Relaxed structures from a DFT study of these cases:
- MoF6 adsorbed on amorphous MoO3 with 4.1 OH per nm² (a model of molybdenum's native oxide)
- the reaction MoF6 → MoF5* + F* (with one of the surface's OH pulled off it and onto the Mo, so that the unit has no bond to the surface) on amorphous MoO3 with 4.1 OH per nm² (a model of molybdenum's native oxide)
- the reaction O-H* + MoF6 → O-MoF5* + HF on amorphous MoO3 with 4.1 OH per nm² (a model of molybdenum's native oxide)

They can include metastable forms and reference structures, such as a clean host or a free molecule. Learned potentials proposed many of the starting structures, and made any amorphous part.

A slab (F6H6Mo25O75), relaxed in r2SCAN+rVV10 with the first 43 atoms held:
112
Lattice="13 0 0 -6.5 11.2583 0 0 0 30" pbc="T T F"
O -2.15 4.494 6
O -0.95 9.185 7.228
O 8.567 1.091 7.396
Mo -2.117 4.834 7.626
O -1.539 6.527 7.747
O 6.435 5.624 7.984
O 9.152 5.327 8.115
O -0.499 4.086 8.322
O 10.257 3.019 8.43
O 5.812 8.746 8.506
O 2.169 2.164 8.592
O 3.189 4.625 8.637
Mo -1.074 8.255 8.609
O 0.763 7.199 8.722
Mo 8.962 1.84 8.828
O 2.924 8.847 8.979
O 7.749 3.328 9.081
Mo 7.602 5.463 9.164
O -2.623 8.65 9.317
O 4.824 2.537 9.488
Mo 2.947 3.269 9.6
O 0.022 9.267 9.84
O 9.829 0.616 9.915
O -0.38 1.605 9.936
O 7.693 7.056 9.885
Mo 1.635 8.255 9.87
Mo -0.29 3.282 9.985
O -5.095 9.765 10.029
O 7.378 1.193 10.089
Mo 6.277 8.704 10.109
O -2.503 11.09 10.23
Mo 6.331 2.698 10.397
O 1.331 3.843 10.587
O 6.424 4.612 10.554
O -1.199 6.78 10.633
O 5.244 7.024 10.683
O 5.21 9.742 10.908
Mo -3.538 9.984 10.949
O 9.081 5.018 10.977
O -1.529 3.874 11.064
O 2.178 7.141 11.236
O 3.85 4.557 11.278
O 2.118 9.838 11.312
O 3.039 2.052 11.448
Mo 9.021 0.252 11.619
O 9.069 2.452 11.709
Mo 4.91 5.76 11.885
O -2.712 8.59 11.976
O 5.964 2.442 12.053
Mo 9.676 4.04 12.277
Mo -1.508 7.235 12.258
O -4.088 10.9 12.347
O 7.111 8.258 12.362
O 10.316 0.202 12.667
O 7.52 0.5 12.829
O 0.16 7.738 12.774
O -2.135 5.75 12.936
O 0.852 2.048 13.012
Mo 2.751 1.699 13.131
O 6.127 5.119 13.094
O 3.917 6.665 13.074
Mo 1.946 7.051 13.213
O 11.102 3.104 13.496
O 4.558 0.724 13.601
O 8.622 4.408 13.618
O 1.475 5.556 13.821
O 3.335 3.087 13.873
Mo 6.281 1.153 13.977
Mo 7.054 8.37 14.097
Mo -0.521 2.272 14.244
O -1.893 8.013 14.445
O 2.195 8.152 14.501
O 6.615 2.836 14.605
O 5.646 9.267 14.641
O -4.52 9.135 14.75
O 11.96 0.739 14.906
O 2.146 0.761 14.893
Mo 6.746 4.728 14.895
O 7.14 6.709 14.859
H -2.259 10.722 14.926
H 2.829 9.49 15.045
O 6.577 0.194 15.319
O 3.291 10.328 15.341
O 0.061 3.241 15.515
O 5.322 4.886 15.738
O -2.483 10.373 15.812
H -0.819 4.685 15.887
H 8.501 6.854 15.94
Mo -2.471 8.362 16.031
O -1.56 5.31 16.064
O 8.004 4.624 16.215
Mo 4.848 10.435 16.276
O -3.621 6.824 16.38
Mo -4.402 11.055 16.406
O 10.195 2.916 16.554
O -6.129 10.663 16.613
F 4.918 2.151 16.817
Mo 9.885 4.586 16.792
H 10.651 1.428 17.136
O -1.186 8.102 17.054
O 4.832 9.078 17.251
O 10.899 0.511 17.437
F 7.415 1.868 17.443
O -3.841 9.31 17.367
O 2.433 0.896 17.619
H -4.513 8.802 17.833
F 5.595 0.18 18.3
Mo 5.85 1.986 18.396
F 6.079 3.802 18.441
O 9.895 4.819 18.452
F 4.33 2.188 19.378
F 6.816 1.777 19.93

A slab (F6H6Mo25O75), relaxed in r2SCAN+rVV10 with the first 43 atoms held:
112
Lattice="13 0 0 -6.5 11.2583 0 0 0 30" pbc="T T F"
O -2.15 4.494 6
O -0.95 9.185 7.228
O 8.567 1.091 7.396
Mo -2.117 4.834 7.626
O -1.539 6.527 7.747
O 6.435 5.624 7.984
O 9.152 5.327 8.115
O -0.499 4.086 8.322
O 10.257 3.019 8.43
O 5.812 8.746 8.506
O 2.169 2.164 8.592
O 3.189 4.625 8.637
Mo -1.074 8.255 8.609
O 0.763 7.199 8.722
Mo 8.962 1.84 8.828
O 2.924 8.847 8.979
O 7.749 3.328 9.081
Mo 7.602 5.463 9.164
O -2.623 8.65 9.317
O 4.824 2.537 9.488
Mo 2.947 3.269 9.6
O 0.022 9.267 9.84
O 9.829 0.616 9.915
O -0.38 1.605 9.936
O 7.693 7.056 9.885
Mo 1.635 8.255 9.87
Mo -0.29 3.282 9.985
O -5.095 9.765 10.029
O 7.378 1.193 10.089
Mo 6.277 8.704 10.109
O -2.503 11.09 10.23
Mo 6.331 2.698 10.397
O 1.331 3.843 10.587
O 6.424 4.612 10.554
O -1.199 6.78 10.633
O 5.244 7.024 10.683
O 5.21 9.742 10.908
Mo -3.538 9.984 10.949
O 9.081 5.018 10.977
O -1.529 3.874 11.064
O 2.178 7.141 11.236
O 3.85 4.557 11.278
O 2.118 9.838 11.312
O 3.035 2.047 11.439
Mo 9.028 0.249 11.622
O 9.074 2.449 11.708
Mo 4.91 5.761 11.887
O -2.718 8.586 11.975
O 5.969 2.441 12.054
Mo 9.675 4.039 12.277
Mo -1.512 7.231 12.258
O -4.087 10.901 12.346
O 7.083 8.264 12.387
O 10.321 0.194 12.674
O 7.53 0.495 12.834
O 0.154 7.734 12.772
O -2.135 5.742 12.933
O 0.86 2.063 13.021
Mo 2.756 1.701 13.126
O 6.12 5.116 13.102
O 3.923 6.679 13.071
Mo 1.955 7.083 13.208
O 11.099 3.099 13.496
O 4.566 0.719 13.594
O 8.617 4.402 13.617
O 3.361 3.088 13.854
O 1.509 5.598 13.861
Mo 6.287 1.149 13.977
Mo 7.04 8.372 14.123
Mo -0.516 2.286 14.251
O -1.9 8 14.448
O 2.197 8.234 14.45
O 6.613 2.83 14.607
O 5.653 9.286 14.695
O -4.52 9.119 14.763
O 2.163 0.768 14.883
O 11.975 0.76 14.932
Mo 6.749 4.723 14.901
O 7.114 6.706 14.879
H -2.258 10.71 14.899
H 2.858 9.522 15.085
O 6.576 0.211 15.334
O 3.317 10.341 15.43
O 0.053 3.279 15.512
H -0.848 4.723 15.828
O 5.332 4.843 15.759
O -2.473 10.371 15.792
O -1.608 5.327 15.997
H 8.474 6.871 15.963
Mo -2.484 8.362 16.03
O 8.008 4.62 16.223
Mo 4.888 10.462 16.338
F 3.502 6.726 16.428
O -3.648 6.845 16.402
Mo -4.365 11.091 16.416
F 2.63 4.269 16.5
O 10.199 2.927 16.602
F 0.985 6.275 16.586
O -6.092 10.712 16.642
Mo 9.882 4.602 16.801
O -1.206 8.103 17.061
H 10.695 1.466 17.179
O 4.899 9.124 17.338
O -3.822 9.347 17.378
O 10.953 0.551 17.485
O 2.499 0.957 17.594
Mo 2.441 5.745 17.557
H -4.496 8.855 17.859
O 9.935 4.882 18.453
F 3.919 5.238 18.512
F 2.256 7.208 18.641
F 1.344 4.796 18.671

A slab (F6H6Mo25O75), relaxed in r2SCAN+rVV10 with the first 43 atoms held:
112
Lattice="13 0 0 -6.5 11.2583 0 0 0 30" pbc="T T F"
O -2.15 4.494 6
O -0.95 9.185 7.228
O 8.567 1.091 7.396
Mo -2.117 4.834 7.626
O -1.539 6.527 7.747
O 6.435 5.624 7.984
O 9.152 5.327 8.115
O -0.499 4.086 8.322
O 10.257 3.019 8.43
O 5.812 8.746 8.506
O 2.169 2.164 8.592
O 3.189 4.625 8.637
Mo -1.074 8.255 8.609
O 0.763 7.199 8.722
Mo 8.962 1.84 8.828
O 2.924 8.847 8.979
O 7.749 3.328 9.081
Mo 7.602 5.463 9.164
O -2.623 8.65 9.317
O 4.824 2.537 9.488
Mo 2.947 3.269 9.6
O 0.022 9.267 9.84
O 9.829 0.616 9.915
O -0.38 1.605 9.936
O 7.693 7.056 9.885
Mo 1.635 8.255 9.87
Mo -0.29 3.282 9.985
O -5.095 9.765 10.029
O 7.378 1.193 10.089
Mo 6.277 8.704 10.109
O -2.503 11.09 10.23
Mo 6.331 2.698 10.397
O 1.331 3.843 10.587
O 6.424 4.612 10.554
O -1.199 6.78 10.633
O 5.244 7.024 10.683
O 5.21 9.742 10.908
Mo -3.538 9.984 10.949
O 9.081 5.018 10.977
O -1.529 3.874 11.064
O 2.178 7.141 11.236
O 3.85 4.557 11.278
O 2.118 9.838 11.312
O 3.042 2.051 11.449
Mo 9.026 0.251 11.62
O 9.079 2.448 11.697
Mo 4.909 5.761 11.886
O -2.717 8.587 11.971
O 5.971 2.443 12.055
Mo 9.676 4.036 12.274
Mo -1.509 7.235 12.258
O -4.087 10.902 12.347
O 7.104 8.265 12.354
O 10.327 0.2 12.66
O 7.537 0.512 12.845
O 0.162 7.736 12.767
O -2.142 5.753 12.94
O 0.854 2.052 13.003
Mo 2.749 1.692 13.129
O 6.115 5.116 13.103
O 3.916 6.669 13.073
Mo 1.947 7.059 13.214
O 11.101 3.107 13.502
O 4.566 0.718 13.603
O 8.609 4.387 13.606
O 1.479 5.568 13.834
O 3.34 3.073 13.88
Mo 6.283 1.162 13.982
Mo 7.058 8.372 14.09
Mo -0.516 2.273 14.238
O -1.871 8.033 14.426
O 2.197 8.17 14.493
O 6.566 2.85 14.625
O -4.516 9.146 14.727
O 5.645 9.253 14.653
O 7.168 6.707 14.835
O 11.972 0.738 14.896
O 2.139 0.751 14.887
Mo 6.755 4.739 14.902
H -2.248 10.733 14.925
H 2.834 9.515 15.03
O 6.578 0.228 15.341
O 3.3 10.351 15.323
O 0.073 3.236 15.512
O 5.355 4.933 15.782
O -2.475 10.377 15.809
H -0.783 4.673 15.902
H 8.524 6.854 15.936
Mo -2.45 8.37 16.015
O -1.513 5.309 16.085
O 8.041 4.626 16.191
O -3.578 6.812 16.33
Mo 4.849 10.438 16.274
Mo -4.403 11.039 16.398
O 10.216 2.932 16.588
O -6.132 10.647 16.616
Mo 9.914 4.61 16.795
O -1.163 8.113 17.036
H 10.679 1.448 17.134
O 4.784 9.089 17.257
O -3.856 9.275 17.332
O 10.914 0.523 17.427
O 2.45 0.876 17.607
H -4.573 8.725 17.679
F 7.024 7.349 17.858
F 4.648 6.418 18.386
O 9.893 4.875 18.451
F 6.702 4.911 18.701
Mo 6.196 6.55 19.33
F 5.727 8.21 19.921
F 7.792 6.694 20.209
F 5.433 5.79 20.794

A slab (F6H6Mo25O75), relaxed in r2SCAN+rVV10 with the first 43 atoms held:
112
Lattice="13 0 0 -6.5 11.2583 0 0 0 30" pbc="T T F"
O -2.15 4.494 6
O -0.95 9.185 7.228
O 8.567 1.091 7.396
Mo -2.117 4.834 7.626
O -1.539 6.527 7.747
O 6.435 5.624 7.984
O 9.152 5.327 8.115
O -0.499 4.086 8.322
O 10.257 3.019 8.43
O 5.812 8.746 8.506
O 2.169 2.164 8.592
O 3.189 4.625 8.637
Mo -1.074 8.255 8.609
O 0.763 7.199 8.722
Mo 8.962 1.84 8.828
O 2.924 8.847 8.979
O 7.749 3.328 9.081
Mo 7.602 5.463 9.164
O -2.623 8.65 9.317
O 4.824 2.537 9.488
Mo 2.947 3.269 9.6
O 0.022 9.267 9.84
O 9.829 0.616 9.915
O -0.38 1.605 9.936
O 7.693 7.056 9.885
Mo 1.635 8.255 9.87
Mo -0.29 3.282 9.985
O -5.095 9.765 10.029
O 7.378 1.193 10.089
Mo 6.277 8.704 10.109
O -2.503 11.09 10.23
Mo 6.331 2.698 10.397
O 1.331 3.843 10.587
O 6.424 4.612 10.554
O -1.199 6.78 10.633
O 5.244 7.024 10.683
O 5.21 9.742 10.908
Mo -3.538 9.984 10.949
O 9.081 5.018 10.977
O -1.529 3.874 11.064
O 2.178 7.141 11.236
O 3.85 4.557 11.278
O 2.118 9.838 11.312
O 3.041 2.05 11.439
Mo 9.037 0.247 11.625
O 9.099 2.444 11.691
Mo 4.907 5.756 11.891
O -2.715 8.579 11.976
O 5.98 2.443 12.056
Mo 9.686 4.037 12.267
Mo -1.51 7.225 12.261
O -4.072 10.902 12.349
O 7.073 8.404 12.446
O 10.323 0.18 12.687
O 7.557 0.522 12.841
O 0.151 7.751 12.777
O -2.117 5.721 12.927
O 0.866 2.034 13.028
Mo 2.792 1.706 13.13
O 6.088 5.038 13.067
O 3.925 6.682 13.078
Mo 1.975 7.144 13.213
O 11.126 3.06 13.482
O 4.584 0.748 13.584
O 8.634 4.365 13.619
O 3.345 3.117 13.85
Mo 6.308 1.181 13.983
O 1.515 5.709 13.959
Mo -0.505 2.246 14.242
Mo 7.059 8.394 14.183
O 2.27 8.362 14.382
O -1.946 7.948 14.455
O 6.61 2.849 14.633
O 7.181 6.647 14.668
O -4.505 9.146 14.816
O 5.661 9.267 14.836
H -2.23 10.675 14.84
O 11.984 0.688 14.924
O 2.219 0.773 14.879
Mo 6.771 4.769 14.891
H 2.949 9.521 15.102
O 6.596 0.228 15.33
O 0.057 3.24 15.498
O 3.383 10.266 15.632
O 5.342 4.929 15.724
O -2.416 10.364 15.748
H -0.841 4.767 15.848
O -1.595 5.367 16.033
Mo -2.438 8.362 16.057
O 8.008 4.663 16.243
Mo 4.994 10.567 16.379
Mo -4.276 11.109 16.421
O 10.2 2.945 16.481
O -3.586 6.861 16.55
O -6.025 10.795 16.665
Mo 9.876 4.612 16.794
H 8.481 7.078 16.753
F 6.877 7.732 17.013
O -1.079 8.154 16.993
H 10.693 1.625 17.078
O 11.023 0.717 17.4
O -3.716 9.403 17.4
O 2.622 0.989 17.573
F 4.674 6.913 17.558
O 5.078 9.308 17.582
H -4.368 9.049 18.03
O 9.933 4.763 18.458
Mo 5.883 7.674 18.698
F 7.368 6.625 19.017
F 7.154 9.015 19.094
F 5.228 6.37 19.813
F 4.926 8.676 19.89

A slab (F6H6Mo25O75), relaxed in r2SCAN+rVV10 with the first 43 atoms held:
112
Lattice="13 0 0 -6.5 11.2583 0 0 0 30" pbc="T T F"
O -2.15 4.494 6
O -0.95 9.185 7.228
O 8.567 1.091 7.396
Mo -2.117 4.834 7.626
O -1.539 6.527 7.747
O 6.435 5.624 7.984
O 9.152 5.327 8.115
O -0.499 4.086 8.322
O 10.257 3.019 8.43
O 5.812 8.746 8.506
O 2.169 2.164 8.592
O 3.189 4.625 8.637
Mo -1.074 8.255 8.609
O 0.763 7.199 8.722
Mo 8.962 1.84 8.828
O 2.924 8.847 8.979
O 7.749 3.328 9.081
Mo 7.602 5.463 9.164
O -2.623 8.65 9.317
O 4.824 2.537 9.488
Mo 2.947 3.269 9.6
O 0.022 9.267 9.84
O 9.829 0.616 9.915
O -0.38 1.605 9.936
O 7.693 7.056 9.885
Mo 1.635 8.255 9.87
Mo -0.29 3.282 9.985
O -5.095 9.765 10.029
O 7.378 1.193 10.089
Mo 6.277 8.704 10.109
O -2.503 11.09 10.23
Mo 6.331 2.698 10.397
O 1.331 3.843 10.587
O 6.424 4.612 10.554
O -1.199 6.78 10.633
O 5.244 7.024 10.683
O 5.21 9.742 10.908
Mo -3.538 9.984 10.949
O 9.081 5.018 10.977
O -1.529 3.874 11.064
O 2.178 7.141 11.236
O 3.85 4.557 11.278
O 2.118 9.838 11.312
O 3.042 2.052 11.45
Mo 9.025 0.251 11.621
O 9.08 2.45 11.702
Mo 4.909 5.761 11.886
O -2.715 8.589 11.972
O 5.971 2.442 12.055
Mo 9.674 4.039 12.277
Mo -1.507 7.237 12.258
O -4.087 10.902 12.347
O 7.103 8.265 12.356
O 10.327 0.198 12.66
O 7.537 0.512 12.847
O 0.163 7.74 12.766
O -2.141 5.756 12.939
O 0.854 2.054 13.008
Mo 2.749 1.691 13.13
O 6.111 5.115 13.106
O 3.916 6.67 13.072
Mo 1.948 7.061 13.214
O 11.103 3.112 13.507
O 4.566 0.716 13.604
O 8.606 4.392 13.609
O 1.478 5.571 13.835
O 3.342 3.072 13.882
Mo 6.283 1.163 13.984
Mo 7.057 8.372 14.091
Mo -0.515 2.276 14.244
O -1.87 8.033 14.428
O 2.198 8.173 14.493
O 6.562 2.851 14.628
O -4.516 9.145 14.729
O 5.645 9.255 14.653
O 7.164 6.707 14.837
O 2.139 0.75 14.888
O 11.97 0.741 14.9
Mo 6.748 4.739 14.907
H -2.247 10.732 14.927
H 2.834 9.517 15.031
O 6.579 0.23 15.343
O 3.3 10.353 15.324
O 0.072 3.236 15.521
O 5.349 4.936 15.787
O -2.475 10.376 15.81
H -0.787 4.668 15.92
H 8.522 6.854 15.937
Mo -2.451 8.369 16.017
O -1.516 5.306 16.103
O 8.035 4.627 16.197
O -3.58 6.81 16.331
Mo 4.849 10.438 16.276
Mo -4.403 11.038 16.399
O 10.208 2.932 16.602
O -6.133 10.646 16.618
Mo 9.907 4.61 16.806
O -1.164 8.112 17.039
H 10.677 1.446 17.142
O 4.783 9.087 17.257
O -3.856 9.275 17.334
O 10.914 0.521 17.432
O 2.45 0.876 17.608
H -4.574 8.725 17.678
F 7.02 7.358 17.846
F 4.658 6.429 18.437
O 9.88 4.878 18.462
F 6.717 4.928 18.722
Mo 6.226 6.574 19.344
F 5.766 8.241 19.926
F 7.843 6.732 20.182
F 5.5 5.831 20.836

A slab (F6H6Mo25O75), relaxed in r2SCAN+rVV10 with the first 43 atoms held:
112
Lattice="13 0 0 -6.5 11.2583 0 0 0 30" pbc="T T F"
O -2.15 4.494 6
O -0.95 9.185 7.228
O 8.567 1.091 7.396
Mo -2.117 4.834 7.626
O -1.539 6.527 7.747
O 6.435 5.624 7.984
O 9.152 5.327 8.115
O -0.499 4.086 8.322
O 10.257 3.019 8.43
O 5.812 8.746 8.506
O 2.169 2.164 8.592
O 3.189 4.625 8.637
Mo -1.074 8.255 8.609
O 0.763 7.199 8.722
Mo 8.962 1.84 8.828
O 2.924 8.847 8.979
O 7.749 3.328 9.081
Mo 7.602 5.463 9.164
O -2.623 8.65 9.317
O 4.824 2.537 9.488
Mo 2.947 3.269 9.6
O 0.022 9.267 9.84
O 9.829 0.616 9.915
O -0.38 1.605 9.936
O 7.693 7.056 9.885
Mo 1.635 8.255 9.87
Mo -0.29 3.282 9.985
O -5.095 9.765 10.029
O 7.378 1.193 10.089
Mo 6.277 8.704 10.109
O -2.503 11.09 10.23
Mo 6.331 2.698 10.397
O 1.331 3.843 10.587
O 6.424 4.612 10.554
O -1.199 6.78 10.633
O 5.244 7.024 10.683
O 5.21 9.742 10.908
Mo -3.538 9.984 10.949
O 9.081 5.018 10.977
O -1.529 3.874 11.064
O 2.178 7.141 11.236
O 3.85 4.557 11.278
O 2.118 9.838 11.312
O 3.035 2.045 11.437
Mo 9.026 0.251 11.62
O 9.072 2.45 11.703
Mo 4.913 5.758 11.883
O -2.707 8.591 11.978
O 5.971 2.444 12.055
Mo 9.672 4.038 12.278
Mo -1.51 7.229 12.26
O -4.088 10.9 12.346
O 7.108 8.267 12.368
O 10.323 0.197 12.667
O 7.534 0.504 12.84
O 0.159 7.719 12.787
O -2.14 5.743 12.931
O 0.861 2.059 13.021
Mo 2.759 1.698 13.125
O 6.13 5.118 13.094
O 3.926 6.668 13.07
Mo 1.949 7.034 13.208
O 11.097 3.091 13.491
O 4.57 0.71 13.587
O 8.616 4.394 13.621
O 1.504 5.516 13.779
O 3.371 3.082 13.85
Mo 6.283 1.154 13.978
Mo 7.06 8.374 14.104
Mo -0.522 2.271 14.243
O -1.901 7.992 14.456
O 2.201 8.11 14.517
O 6.574 2.843 14.618
O 5.665 9.28 14.668
O -4.507 9.125 14.755
O 11.962 0.74 14.912
O 2.173 0.766 14.881
Mo 6.727 4.731 14.899
O 7.134 6.709 14.858
H -2.25 10.696 14.91
H 2.86 9.444 15.097
O 6.576 0.222 15.338
O 3.311 10.282 15.403
O 0.035 3.255 15.515
O 5.301 4.902 15.736
H -0.885 4.684 15.819
O -2.468 10.362 15.803
O -1.639 5.295 15.984
H 8.472 6.866 15.955
Mo -2.486 8.351 16.038
O 7.977 4.623 16.231
Mo 4.883 10.439 16.309
F 0.941 6.203 16.434
O -3.656 6.839 16.406
Mo -4.366 11.087 16.413
F 2.592 4.181 16.466
O 10.155 2.903 16.601
O -6.095 10.713 16.625
Mo 9.852 4.581 16.801
F 3.398 6.595 16.987
O -1.211 8.078 17.072
H 10.662 1.438 17.158
O 4.919 9.102 17.31
O -3.83 9.341 17.378
O 10.927 0.522 17.454
O 2.49 0.953 17.596
Mo 2.103 5.483 17.65
H -4.506 8.848 17.855
F 0.749 4.414 18.265
O 9.916 4.863 18.452
F 3.28 4.784 18.863
F 1.639 6.759 18.876

A slab (F6H6Mo25O75), relaxed in r2SCAN+rVV10 with the first 43 atoms held:
112
Lattice="13 0 0 -6.5 11.2583 0 0 0 30" pbc="T T F"
O -2.151 4.494 6
O -0.95 9.185 7.229
O 8.567 1.091 7.396
Mo -2.117 4.834 7.626
O -1.539 6.527 7.747
O 6.435 5.624 7.984
O 9.152 5.327 8.115
O -0.499 4.087 8.322
O 10.257 3.019 8.43
O 5.813 8.746 8.506
O 2.169 2.164 8.592
O 3.189 4.625 8.637
Mo -1.074 8.255 8.609
O 0.763 7.199 8.722
Mo 8.963 1.84 8.828
O 2.924 8.847 8.979
O 7.749 3.328 9.081
Mo 7.602 5.463 9.164
O -2.623 8.65 9.317
O 4.824 2.537 9.488
Mo 2.947 3.269 9.6
O 0.022 9.267 9.84
O 9.829 0.616 9.915
O -0.38 1.605 9.937
O 7.693 7.056 9.885
Mo 1.635 8.255 9.87
Mo -0.291 3.282 9.985
O -5.095 9.765 10.029
O 7.378 1.193 10.089
Mo 6.277 8.704 10.109
O -2.503 11.09 10.23
Mo 6.331 2.698 10.397
O 1.331 3.843 10.587
O 6.424 4.612 10.554
O -1.199 6.78 10.633
O 5.244 7.024 10.683
O 5.21 9.742 10.908
Mo -3.538 9.984 10.949
O 9.081 5.018 10.977
O -1.529 3.874 11.064
O 2.178 7.141 11.236
O 3.85 4.557 11.278
O 2.118 9.838 11.312
O 3.039 2.051 11.448
Mo 9.029 0.248 11.624
O 9.078 2.456 11.739
Mo 4.908 5.762 11.887
O -2.724 8.588 11.971
O 5.968 2.439 12.053
Mo 9.685 4.05 12.286
Mo -1.507 7.242 12.254
O -4.089 10.9 12.346
O 7.058 8.235 12.394
O 10.323 0.19 12.672
O 7.526 0.483 12.829
O 0.156 7.759 12.753
O -2.129 5.756 12.933
O 0.857 2.059 13.019
Mo 2.753 1.697 13.132
O 6.118 5.104 13.105
O 3.922 6.683 13.068
Mo 1.958 7.109 13.208
O 11.139 3.149 13.503
O 4.566 0.72 13.601
O 8.652 4.429 13.649
O 3.34 3.083 13.878
O 1.48 5.642 13.882
Mo 6.291 1.14 13.978
Mo 7.007 8.362 14.128
Mo -0.491 2.318 14.27
O -1.899 8.009 14.426
O 2.174 8.302 14.41
O 6.65 2.821 14.59
O 5.633 9.308 14.675
O -4.539 9.095 14.756
O 2.16 0.751 14.884
O 11.976 0.793 14.93
Mo 6.722 4.712 14.9
O 7.055 6.699 14.906
H -2.254 10.71 14.911
H 2.816 9.572 15.083
O 6.58 0.204 15.336
O 3.298 10.39 15.399
O 0.157 3.263 15.531
O 5.304 4.766 15.75
F -1.643 5.32 15.792
O -2.477 10.356 15.797
H 8.442 6.863 15.935
Mo -2.495 8.353 16.006
F 3.409 6.525 16.068
H 0.701 4.713 16.228
O 7.978 4.608 16.253
O -3.655 6.81 16.32
Mo 4.862 10.479 16.318
O 10.18 2.937 16.37
Mo -4.383 11.069 16.414
Mo 9.868 4.601 16.636
O -6.112 10.697 16.633
O 1.045 5.5 16.722
O -1.23 8.015 17.032
H 10.696 1.474 17.115
O 4.843 9.141 17.311
O -3.838 9.31 17.359
O 10.943 0.582 17.467
O 2.479 0.923 17.6
F 3.094 4.322 17.566
Mo 2.497 6.076 17.626
F 1.992 7.848 17.7
H -4.498 8.829 17.871
O 10.046 4.811 18.279
F 4.114 6.376 18.477
F 1.737 5.864 19.285

A slab (F6H6Mo25O75), relaxed in r2SCAN+rVV10 with the first 43 atoms held:
112
Lattice="13 0 0 -6.5 11.2583 0 0 0 30" pbc="T T F"
O -2.15 4.494 6
O -0.95 9.185 7.229
O 8.567 1.091 7.396
Mo -2.117 4.834 7.626
O -1.539 6.527 7.747
O 6.435 5.624 7.984
O 9.152 5.327 8.115
O -0.499 4.086 8.322
O 10.257 3.019 8.43
O 5.812 8.746 8.506
O 2.169 2.164 8.592
O 3.189 4.625 8.637
Mo -1.074 8.255 8.609
O 0.763 7.199 8.722
Mo 8.962 1.84 8.828
O 2.924 8.847 8.979
O 7.749 3.328 9.081
Mo 7.602 5.463 9.164
O -2.623 8.65 9.317
O 4.824 2.537 9.488
Mo 2.947 3.269 9.6
O 0.022 9.267 9.84
O 9.829 0.616 9.915
O -0.38 1.605 9.937
O 7.693 7.056 9.885
Mo 1.635 8.255 9.87
Mo -0.29 3.282 9.985
O -5.095 9.765 10.029
O 7.378 1.193 10.089
Mo 6.277 8.704 10.109
O -2.503 11.09 10.23
Mo 6.331 2.698 10.397
O 1.331 3.843 10.587
O 6.424 4.612 10.554
O -1.199 6.78 10.633
O 5.244 7.024 10.683
O 5.21 9.742 10.908
Mo -3.538 9.984 10.949
O 9.081 5.018 10.977
O -1.529 3.874 11.064
O 2.178 7.141 11.236
O 3.85 4.557 11.278
O 2.118 9.838 11.312
O 3.04 2.052 11.449
Mo 9.028 0.248 11.623
O 9.076 2.456 11.74
Mo 4.908 5.762 11.886
O -2.723 8.588 11.971
O 5.967 2.439 12.053
Mo 9.684 4.051 12.287
Mo -1.507 7.241 12.254
O -4.09 10.9 12.346
O 7.058 8.234 12.395
O 10.321 0.192 12.673
O 7.523 0.481 12.827
O 0.156 7.755 12.756
O -2.131 5.756 12.933
O 0.856 2.058 13.018
Mo 2.752 1.697 13.133
O 6.118 5.103 13.104
O 3.924 6.682 13.068
Mo 1.957 7.102 13.208
O 11.137 3.151 13.502
O 4.565 0.721 13.601
O 8.65 4.431 13.649
O 3.338 3.085 13.876
O 1.485 5.628 13.87
Mo 6.291 1.138 13.978
Mo 7.005 8.361 14.129
Mo -0.492 2.319 14.269
O -1.901 8.009 14.427
O 2.172 8.284 14.421
O 6.653 2.819 14.589
O 5.633 9.309 14.675
O -4.54 9.093 14.757
O 2.158 0.748 14.881
O 11.973 0.795 14.929
Mo 6.721 4.711 14.899
O 7.051 6.699 14.907
H -2.255 10.71 14.911
H 2.813 9.562 15.091
O 6.579 0.202 15.335
O 3.295 10.383 15.399
O 0.158 3.265 15.528
O 5.301 4.759 15.747
F -1.643 5.322 15.797
O -2.479 10.356 15.796
H 8.44 6.864 15.938
Mo -2.497 8.354 16.006
F 3.443 6.555 16.107
H 0.719 4.723 16.21
O 7.977 4.608 16.253
O -3.657 6.81 16.321
Mo 4.859 10.48 16.317
O 10.18 2.939 16.368
Mo -4.384 11.07 16.414
Mo 9.867 4.602 16.637
O -6.114 10.701 16.632
O 1.063 5.519 16.69
O -1.234 8.016 17.034
H 10.691 1.477 17.11
O 4.846 9.146 17.314
O -3.84 9.311 17.36
O 10.938 0.584 17.462
O 2.478 0.925 17.6
Mo 2.465 6.147 17.636
F 1.944 7.916 17.624
F 3.093 4.403 17.658
H -4.499 8.832 17.873
O 10.042 4.809 18.281
F 4.027 6.505 18.563
F 1.626 5.977 19.261
